Relaxed structures from a DFT study of a regular C-C bond near the interface of SiO2 on the polar faces of 4H-SiC (model 4)

They can include metastable forms and reference structures, such as a clean host or a free molecule. Learned potentials proposed many of the starting structures, and made any amorphous part.

A reaction's end (C92H11NO62Si118), relaxed in HSE06:
284
Lattice="11.0972 0 0 -0.4268 11.089 0 -0.2095 -0.4619 25.8273" pbc="T T T"
C 10.215 9.206 0.569
C 1.645 0.386 0.732
C 9.737 1.118 0.735
C 6.709 1.913 0.703
C 0.762 3.324 0.728
C 8.884 4.116 0.665
C 7.174 9.956 0.687
C 3.768 2.568 0.849
C 5.92 4.709 0.821
C 2.944 5.528 0.797
C -0.042 6.275 0.78
C 8.046 7.025 0.81
C 5.068 7.731 0.845
C 2.184 8.558 0.778
C 4.179 10.659 0.764
Si 6.316 0.145 1.271
Si 8.449 2.367 1.313
Si 1.681 6.785 1.326
Si 9.77 7.514 1.327
Si 0.805 9.739 1.329
Si 8.918 10.451 1.268
Si 3.348 0.836 1.396
Si 0.35 1.602 1.362
Si 2.478 3.812 1.374
Si 10.594 4.564 1.358
Si 7.625 5.298 1.392
Si 4.644 5.999 1.379
Si 6.769 8.234 1.398
Si 5.444 3.052 1.535
Si 3.84 8.966 1.536
C 6.349 0.124 3.205
C 0.365 1.594 3.247
C 8.47 2.345 3.222
C 10.604 4.553 3.249
C 1.664 6.787 3.236
C 9.766 7.519 3.23
C 0.796 9.721 3.23
C 8.911 10.456 3.19
C 3.355 0.842 3.281
C 2.49 3.808 3.27
C 7.624 5.288 3.277
C 4.656 6.013 3.278
C 6.775 8.252 3.277
C 5.477 3.055 3.365
C 3.809 8.983 3.366
Si 9.75 1.099 3.846
Si 1.643 0.358 3.879
Si 6.779 1.828 3.894
Si 3.759 2.569 3.924
Si 0.784 3.319 3.881
Si 8.905 4.056 3.881
Si 5.924 4.794 3.922
Si 2.932 5.537 3.877
Si -0.051 6.286 3.858
Si 8.063 7.02 3.879
Si 5.084 7.739 3.925
Si 2.076 8.495 3.897
Si 10.184 9.235 3.858
Si 7.201 9.981 3.854
Si 4.23 10.724 3.906
C 9.752 1.099 5.742
C -0.056 6.278 5.748
C 10.183 9.239 5.746
C 7.197 9.98 5.747
C 1.648 0.362 5.765
C 6.779 1.832 5.779
C 3.775 2.573 5.795
C 0.788 3.315 5.765
C 8.908 4.051 5.765
C 5.924 4.796 5.793
C 2.93 5.537 5.762
C 8.056 7.017 5.762
C 5.071 7.752 5.794
C 2.072 8.497 5.776
C 4.222 10.722 5.785
Si 8.057 0.603 6.399
Si 5.068 1.349 6.423
Si 2.069 2.091 6.409
Si 10.183 2.819 6.399
Si 7.207 3.559 6.408
Si 4.209 4.302 6.401
Si 1.22 5.041 6.384
Si 9.334 5.78 6.385
Si 6.348 6.524 6.405
Si 3.356 7.258 6.402
Si 0.362 8.004 6.388
Si 8.474 8.748 6.38
Si 5.497 9.486 6.412
Si 2.508 10.225 6.401
Si 10.607 10.964 6.383
C -0.059 -0.118 8.271
C 8.056 0.602 8.286
C 5.071 1.345 8.317
C 2.078 2.1 8.298
C 10.185 2.817 8.301
C 7.208 3.561 8.297
C 4.216 4.296 8.281
C 1.221 5.038 8.268
C 9.328 5.78 8.273
C 6.336 6.531 8.279
C 3.354 7.252 8.289
C 0.36 8.005 8.277
C 8.468 8.751 8.268
C 5.49 9.488 8.31
C 2.508 10.224 8.29
Si 1.652 0.376 8.897
Si 9.751 1.09 8.928
Si 6.788 1.833 8.922
Si 3.791 2.58 8.93
Si 0.792 3.327 8.927
Si 8.915 4.057 8.924
Si 5.922 4.803 8.889
Si 2.93 5.513 8.897
Si -0.059 6.267 8.882
Si 8.04 7.021 8.876
Si 5.056 7.76 8.919
Si 2.077 8.491 8.895
Si 10.173 9.251 8.88
Si 7.2 9.98 8.932
Si 4.207 10.711 8.952
C 8.035 7.03 10.739
C 10.172 9.257 10.749
C 1.655 0.387 10.763
C 9.741 1.081 10.827
C 6.802 1.831 10.799
C 3.82 2.578 10.824
C 0.79 3.329 10.825
C 8.92 4.065 10.823
C 5.926 4.815 10.753
C 2.931 5.488 10.772
C -0.054 6.266 10.752
C 5.045 7.762 10.811
C 2.074 8.483 10.77
C 7.192 9.985 10.833
C 4.198 10.708 10.865
Si 9.757 7.517 11.304
Si 0.793 9.741 11.336
Si 0.349 1.591 11.405
Si 5.558 3.09 11.392
Si 7.625 5.312 11.388
Si 4.622 6.02 11.388
Si 1.663 6.735 11.358
Si 6.764 8.257 11.419
Si 6.34 0.132 11.486
Si 3.347 0.879 11.468
Si 8.492 2.341 11.473
Si 2.518 3.757 11.469
Si 10.617 4.582 11.482
Si 3.748 8.973 11.483
Si 8.899 10.438 11.501
C 9.75 7.511 13.114
C 5.705 3.15 13.24
C 1.697 6.662 13.202
C 0.787 9.731 13.17
C 0.311 1.58 13.26
C 7.621 5.347 13.265
C 4.595 6.014 13.259
C 6.76 8.252 13.31
C 6.319 0.155 13.396
C 3.255 0.921 13.381
C 8.514 2.358 13.39
C 2.5 3.63 13.402
C 3.712 8.971 13.445
H 4.703 2.866 13.483
C 10.598 4.63 13.47
C 8.891 10.394 13.513
Si 1.553 0.309 13.85
Si 5.923 4.863 13.848
Si 8.115 7.052 13.799
Si 2.927 5.421 13.897
Si -0.014 6.476 13.912
Si 5.066 7.71 13.914
Si 1.881 8.401 13.914
Si 10.315 9.078 13.921
Si 9.749 1.079 13.969
Si 6.816 1.884 14.018
Si 0.715 3.292 13.958
Si 8.854 4.137 13.993
Si 4.147 10.758 13.993
Si 7.104 9.947 14.052
C 3.071 2.304 14.173
H 2.218 2.091 14.79
C 0.354 8.001 15.134
N 4.071 2.397 15.244
O 8.449 7.017 15.413
O 1.348 0.378 15.507
H 4.351 3.336 15.479
O 5.707 4.939 15.484
O 2.845 5.429 15.531
O 5.351 7.52 15.531
O 9.933 1.124 15.618
O 7.036 1.953 15.647
O 0.653 3.001 15.608
O 8.614 4.39 15.618
O 4.197 10.57 15.625
O 6.747 9.872 15.685
H 3.672 1.992 16.08
Si 0.32 1.487 16.162
H 0.359 8.049 16.215
Si 8.476 5.781 16.464
Si 5.632 6.233 16.485
Si 5.429 10.201 16.61
Si 2.925 5.512 17.137
Si 6.755 1.854 17.227
O 7.066 6.06 17.272
O 9.804 5.769 17.378
O 6.181 0.391 17.529
O 1.469 6.111 17.544
O 4.34 6.27 17.469
O 5.606 2.929 17.602
O 0.484 1.431 17.743
O 4.896 9.191 17.784
O 3.236 4.124 17.916
O 8.027 1.96 18.241
Si -0.009 6.223 18.228
O -0.334 7.775 18.575
Si 4.519 3.456 18.668
Si 0.231 0.878 19.233
O 10.502 10.385 19.173
Si 4.585 9.618 19.327
O 3.813 2.267 19.45
O 3.928 -0.278 19.467
O 0.056 5.254 19.543
Si -0.015 8.952 19.634
O 5.402 4.338 19.713
O 10.122 1.775 19.848
Si 8.502 1.952 19.803
O 1.584 9.007 19.78
O 5.952 10.021 20.029
O 1.608 0.978 20.076
Si 3.224 0.981 20.178
O 2.258 6.469 20.244
O 4.032 8.366 20.201
O 7.922 3.367 20.386
Si 2.534 8.021 20.637
O 7.966 0.755 20.771
Si 1.085 5.461 20.757
Si 6.455 3.891 20.874
O 8.24 9.265 20.959
O 10.566 8.486 21.095
Si 7.062 10.342 21.113
O 1.797 4.158 21.406
O 5.814 2.601 21.598
O 3.648 1.108 21.748
O 8.579 6.75 21.754
Si 9.151 8.26 21.817
O 6.565 5.133 21.895
O 0.389 6.182 22.027
O 2.148 8.203 22.214
Si 4.577 2.178 22.52
O 6.542 10.061 22.625
Si 7.495 6.105 22.775
O 3.793 3.531 22.933
Si 2.436 4.367 22.9
Si 1.381 7.019 23.029
O 2.593 5.942 23.309
O 6.634 7.372 23.395
O 9.195 8.569 23.419
Si 6.24 8.937 23.756
O 5.2 1.567 23.892
O 8.237 5.175 23.917
O 4.635 9.024 23.979
O 0.973 1.416 24.135
O 7.654 2.552 24.075
O 10.122 3.261 24.116
O 1.485 3.895 24.089
O -0.009 10.049 24.096
O 2.97 -0.348 24.17
O 0.33 7.46 24.178
Si 10.38 8.674 24.53
Si 8.653 3.732 24.603
Si 1.472 -0.002 24.706
Si 0.47 2.838 24.709
Si 6.268 2.283 24.88
Si 3.462 9.62 24.904
O 7.03 9.449 25.075
O 5.743 3.837 25.249
O 2.446 8.331 25.235
H 9.537 0.669 25.464
H 2.765 5.074 25.534
H -0.251 5.801 25.514
H 7.798 6.558 25.548
H 3.627 2.116 25.584
H 4.795 7.279 25.581
